Relaxed structures: P21/m V2O5(001) on Pna21 ZnCl2(100)

4 cells of V2O5(001) on 2 of ZnCl2(100), with [1-10] along [010]; the film is strained by +4.9% and −2.0% in the plane and −0.8% along its normal. The learned potential PET-MAD placed the film on the substrate, for up to three pairs of terminations. DFT then relaxed up to 6 Å on each side of the interface, with the rest of the substrate held and the rest of the film rigid, and the same atoms of each slab alone.

The interface (48 Cl, 120 O, 48 V and 24 Zn atoms), relaxed in r2SCAN+rVV10:
240
Lattice="0 7.5307 0 -12.1117 0 0 0 0 53.76" pbc="T T F"
Cl -11.365 0.557 7.006
Cl -5.31 0.557 7.006
Cl -11.353 4.415 7.042
Cl -5.297 4.415 7.042
Zn -9.263 4.453 7.74
Zn -3.208 4.453 7.74
Cl -8.295 2.491 7.823
Cl -2.239 2.491 7.823
Zn -12.014 2.361 7.946
Zn -5.958 2.361 7.946
Cl -8.299 6.365 8.211
Cl -2.243 6.365 8.211
Cl -11.413 2.779 10.161
Cl -5.357 2.779 10.161
Cl -11.329 6.559 10.43
Zn -9.062 6.632 10.351
Cl -5.273 6.559 10.43
Zn -3.006 6.632 10.351
Cl -8.293 0.979 11.304
Cl -2.237 0.979 11.304
Zn -12.053 0.975 11.36
Zn -5.997 0.975 11.36
Cl -8.338 4.709 11.351
Cl -2.283 4.709 11.351
Cl -11.358 0.96 13.518
Cl -5.302 0.96 13.518
Zn -9.095 4.705 13.488
Zn -3.039 4.705 13.488
Cl -11.368 4.718 13.563
Cl -5.312 4.718 13.563
Cl -8.34 2.813 14.492
Cl -2.284 2.813 14.492
Cl -8.33 6.571 14.538
Cl -2.274 6.571 14.538
Zn -6.067 2.826 14.567
Zn -0.011 2.826 14.567
Cl -11.358 2.805 16.701
Cl -5.302 2.805 16.701
Cl -11.368 6.578 16.747
Zn -9.095 6.591 16.672
Cl -5.312 6.578 16.747
Zn -3.039 6.591 16.672
Cl -8.34 0.953 17.676
Cl -2.284 0.953 17.676
Cl -8.33 4.725 17.722
Cl -2.274 4.725 17.722
Zn -6.067 0.939 17.751
Zn -0.011 0.939 17.751
Cl -11.338 0.962 19.877
Cl -5.276 0.97 19.881
Zn -2.948 4.723 19.886
Zn -9.032 4.757 19.887
Cl -5.244 4.769 19.912
Cl -11.311 4.74 19.989
Cl -8.269 2.808 20.775
Cl -2.215 2.797 20.818
Zn -6.012 2.901 20.871
Cl -2.216 6.558 20.939
Cl -8.373 6.659 20.921
Zn -12.061 2.838 20.962
Cl -5.194 2.66 23.006
Cl -11.152 2.701 23.051
Zn -8.987 6.354 23.128
Cl -5.095 6.261 23.238
Zn -2.729 6.276 23.18
Zn -6.046 0.674 23.398
Cl -11.256 6.46 23.461
Cl -2.261 0.919 23.799
Cl -8.17 4.519 23.903
Zn -0.026 0.921 23.952
Cl -8.122 0.732 24.139
Cl -2.038 4.486 24.166
O -0.006 1.08 25.977
O -9.318 2.842 25.992
O -6.06 4.793 26.001
O -3.241 6.66 25.99
O -4.3 1.102 27.321
O -1.249 2.959 27.314
O -10.352 4.856 27.322
O -7.292 6.742 27.316
V -0.355 1.438 27.502
V -9.44 3.273 27.48
V -6.386 5.15 27.478
V -3.392 7.05 27.491
O -1.816 0.391 28.063
O -8.497 1.48 28.144
O -10.915 2.266 28.12
O -7.88 4.148 28.06
O -4.847 6.041 28.117
O -5.469 3.379 28.175
O -2.436 5.256 28.15
O -11.52 7.139 28.154
V -7.76 0.153 28.71
V -4.739 2.044 28.729
V -1.713 3.939 28.737
V -10.789 5.812 28.715
O -6.126 0.795 29.171
O -3.092 2.674 29.158
O -0.077 4.548 29.151
O -9.149 6.432 29.158
O -0.641 1.888 29.643
O -3.67 0.033 29.677
O -9.73 3.778 29.68
O -6.702 5.67 29.681
V -2.028 0.647 30.114
V -11.105 2.526 30.13
V -8.084 4.41 30.111
V -5.061 6.292 30.125
O -10.386 1.187 30.684
O -7.351 3.079 30.665
O -1.921 4.2 30.747
O -4.327 4.959 30.678
O -1.299 6.841 30.667
O -7.973 0.423 30.76
O -4.938 2.308 30.764
O -11.001 6.064 30.756
V -6.417 1.303 31.366
V -3.39 3.188 31.366
V -0.362 5.082 31.364
V -9.438 6.951 31.367
O -2.478 1.609 31.506
O -11.599 3.476 31.508
O -8.552 5.362 31.509
O -5.52 7.254 31.518
O -0.149 0.878 32.898
O -6.612 1.663 32.873
O -9.233 2.761 32.898
O -3.584 3.546 32.873
O -6.205 4.643 32.898
O -0.556 5.428 32.873
O -3.177 6.526 32.898
O -9.639 7.311 32.873
O -4.245 0.977 34.254
O -1.217 2.859 34.254
O -10.301 4.742 34.254
O -7.273 6.625 34.254
V -0.334 1.268 34.415
V -9.418 3.151 34.415
V -6.39 5.034 34.415
V -3.362 6.916 34.415
O -1.798 0.28 35.027
O -10.882 2.162 35.027
O -7.854 4.045 35.027
O -4.826 5.928 35.027
O -8.443 1.412 35.107
O -5.415 3.295 35.107
O -2.387 5.177 35.107
O -11.471 7.06 35.107
V -7.747 0.048 35.661
V -4.719 1.93 35.661
V -1.691 3.813 35.661
V -10.775 5.696 35.661
O -6.102 0.669 36.105
O -3.074 2.552 36.105
O -0.046 4.434 36.105
O -9.13 6.317 36.105
O -0.639 1.839 36.6
O -9.722 3.722 36.6
O -6.695 5.604 36.6
O -3.667 7.487 36.6
V -2.015 0.583 37.047
V -11.099 2.465 37.047
V -8.071 4.348 37.047
V -5.043 6.231 37.047
O -10.409 1.098 37.602
O -7.381 2.981 37.602
O -4.353 4.863 37.602
O -1.325 6.746 37.602
O -7.972 0.345 37.683
O -4.944 2.227 37.683
O -1.916 4.11 37.683
O -11 5.993 37.683
V -6.408 1.241 38.295
V -3.38 3.124 38.295
V -0.352 5.007 38.295
V -9.436 6.889 38.295
O -2.498 1.531 38.454
O -11.581 3.414 38.454
O -8.553 5.297 38.454
O -5.526 7.179 38.454
O -0.131 0.844 39.837
O -6.593 1.629 39.813
O -9.215 2.727 39.837
O -3.566 3.512 39.813
O -6.187 4.61 39.837
O -0.538 5.395 39.813
O -3.159 6.492 39.837
O -9.621 7.277 39.813
O -4.227 0.943 41.194
O -1.199 2.826 41.194
O -10.283 4.708 41.194
O -7.255 6.591 41.194
V -0.329 1.253 41.338
V -9.412 3.136 41.338
V -6.384 5.018 41.338
V -3.356 6.901 41.338
O -1.78 0.226 41.955
O -8.453 1.347 42.048
O -10.863 2.109 41.955
O -5.425 3.23 42.048
O -7.836 3.991 41.955
O -2.397 5.113 42.048
O -4.808 5.874 41.955
O -11.48 6.995 42.048
V -7.72 0.026 42.602
V -4.692 1.909 42.602
V -1.664 3.792 42.602
V -10.748 5.674 42.602
O -6.085 0.644 43.012
O -3.057 2.527 43.012
O -0.029 4.41 43.012
O -9.113 6.292 43.012
O -0.583 1.718 43.557
O -9.667 3.601 43.557
O -6.639 5.484 43.557
O -3.611 7.366 43.557
V -1.97 0.465 43.984
V -11.054 2.347 43.984
V -8.026 4.23 43.984
V -4.998 6.113 43.984
O -7.93 0.253 44.625
O -10.332 1.029 44.576
O -4.902 2.135 44.625
O -7.304 2.912 44.576
O -1.874 4.018 44.625
O -4.276 4.795 44.576
O -10.957 5.901 44.625
O -1.248 6.677 44.576
V -6.383 1.108 45.246
V -3.355 2.991 45.246
V -0.328 4.873 45.246
V -9.411 6.756 45.246
O -2.437 1.429 45.375
O -11.521 3.312 45.375
O -8.493 5.194 45.375
O -5.465 7.077 45.375
O -6.618 1.446 46.747
O -3.591 3.329 46.747
O -0.563 5.211 46.747
O -9.646 7.094 46.747

The strained slab of P21/m V2O5(001) alone (120 O and 48 V atoms), relaxed in r2SCAN+rVV10:
168
Lattice="0 7.5307 0 -12.1117 0 0 0 0 34.56" pbc="T T F"
O -0.107 1.035 6.894
O -9.191 2.918 6.894
O -6.163 4.801 6.894
O -3.135 6.683 6.894
O -4.274 1.087 8.252
O -1.246 2.97 8.252
O -10.33 4.853 8.252
O -7.302 6.735 8.252
V -0.331 1.387 8.394
V -9.415 3.27 8.394
V -6.387 5.153 8.394
V -3.359 7.035 8.394
O -1.811 0.381 9.004
O -10.895 2.263 9.004
O -7.867 4.146 9.004
O -4.839 6.028 9.004
O -8.483 1.487 9.072
O -5.456 3.369 9.072
O -2.427 5.252 9.072
O -11.511 7.135 9.072
V -7.753 0.158 9.645
V -4.725 2.041 9.645
V -1.697 3.923 9.645
V -10.781 5.806 9.645
O -6.116 0.785 10.088
O -3.088 2.667 10.088
O -0.06 4.55 10.088
O -9.144 6.433 10.088
O -3.659 0.009 10.601
O -0.631 1.892 10.601
O -9.715 3.774 10.601
O -6.687 5.657 10.601
V -2.02 0.627 11.041
V -11.103 2.51 11.04
V -8.075 4.393 11.04
V -5.048 6.275 11.041
O -10.37 1.179 11.595
O -7.342 3.061 11.595
O -4.314 4.944 11.595
O -1.286 6.827 11.595
O -7.96 0.413 11.683
O -4.932 2.296 11.683
O -1.904 4.178 11.683
O -10.988 6.061 11.683
V -6.4 1.288 12.29
V -3.373 3.171 12.29
V -0.345 5.053 12.29
V -9.428 6.936 12.29
O -2.479 1.585 12.435
O -11.563 3.468 12.435
O -8.535 5.351 12.435
O -5.507 7.233 12.435
O -0.135 0.85 13.825
O -6.597 1.635 13.801
O -9.218 2.733 13.825
O -3.569 3.518 13.801
O -6.19 4.615 13.825
O -0.541 5.401 13.801
O -3.162 6.498 13.825
O -9.625 7.283 13.801
O -4.23 0.949 15.182
O -1.202 2.831 15.182
O -10.286 4.714 15.182
O -7.258 6.597 15.182
V -0.319 1.24 15.343
V -9.403 3.123 15.343
V -6.375 5.006 15.343
V -3.347 6.888 15.343
O -1.784 0.252 15.955
O -8.428 1.384 16.035
O -10.867 2.134 15.955
O -5.4 3.267 16.035
O -7.839 4.017 15.955
O -2.372 5.149 16.035
O -4.811 5.9 15.955
O -11.456 7.032 16.035
V -7.732 0.019 16.589
V -4.704 1.902 16.589
V -1.676 3.785 16.589
V -10.76 5.668 16.589
O -6.088 0.641 17.033
O -3.06 2.524 17.033
O -0.032 4.407 17.033
O -9.116 6.289 17.033
O -0.624 1.811 17.528
O -9.708 3.694 17.528
O -6.68 5.576 17.528
O -3.652 7.459 17.528
V -2.001 0.555 17.975
V -11.085 2.437 17.975
V -8.057 4.32 17.975
V -5.029 6.203 17.975
O -10.394 1.07 18.53
O -7.366 2.953 18.53
O -4.339 4.835 18.53
O -1.311 6.718 18.53
O -7.957 0.317 18.611
O -4.929 2.199 18.611
O -1.901 4.082 18.611
O -10.985 5.965 18.611
V -6.393 1.213 19.223
V -3.365 3.096 19.223
V -0.337 4.979 19.223
V -9.421 6.861 19.223
O -2.483 1.503 19.382
O -11.567 3.386 19.382
O -8.539 5.269 19.382
O -5.511 7.151 19.382
O -6.579 1.601 20.741
O -3.551 3.484 20.741
O -0.523 5.367 20.741
O -9.607 7.25 20.741
O -0.117 0.816 20.765
O -9.2 2.699 20.765
O -6.172 4.582 20.765
O -3.144 6.464 20.765
O -4.212 0.915 22.122
O -1.184 2.798 22.122
O -10.268 4.681 22.122
O -7.24 6.563 22.122
V -0.314 1.225 22.266
V -9.398 3.107 22.266
V -6.37 4.99 22.266
V -3.342 6.873 22.266
O -1.765 0.198 22.882
O -10.849 2.081 22.882
O -7.821 3.963 22.882
O -4.793 5.846 22.882
O -8.438 1.319 22.976
O -5.41 3.202 22.976
O -2.382 5.085 22.976
O -11.466 6.967 22.976
V -4.677 1.881 23.53
V -1.649 3.764 23.53
V -10.733 5.646 23.53
V -7.705 7.529 23.53
O -6.07 0.616 23.94
O -3.042 2.499 23.94
O -0.014 4.381 23.94
O -9.098 6.264 23.94
O -0.568 1.69 24.485
O -9.652 3.573 24.485
O -6.624 5.456 24.485
O -3.596 7.338 24.485
V -1.956 0.437 24.912
V -11.04 2.319 24.912
V -8.012 4.202 24.912
V -4.984 6.085 24.912
O -10.317 1.001 25.503
O -7.289 2.884 25.503
O -4.261 4.767 25.503
O -1.233 6.649 25.503
O -7.915 0.225 25.553
O -4.887 2.107 25.553
O -1.859 3.99 25.553
O -10.943 5.873 25.553
V -6.369 1.08 26.174
V -3.341 2.963 26.174
V -0.313 4.845 26.174
V -9.396 6.728 26.174
O -2.422 1.401 26.303
O -11.506 3.284 26.303
O -8.478 5.166 26.303
O -5.45 7.049 26.303
O -6.604 1.418 27.675
O -3.576 3.301 27.675
O -0.548 5.183 27.675
O -9.632 7.066 27.675
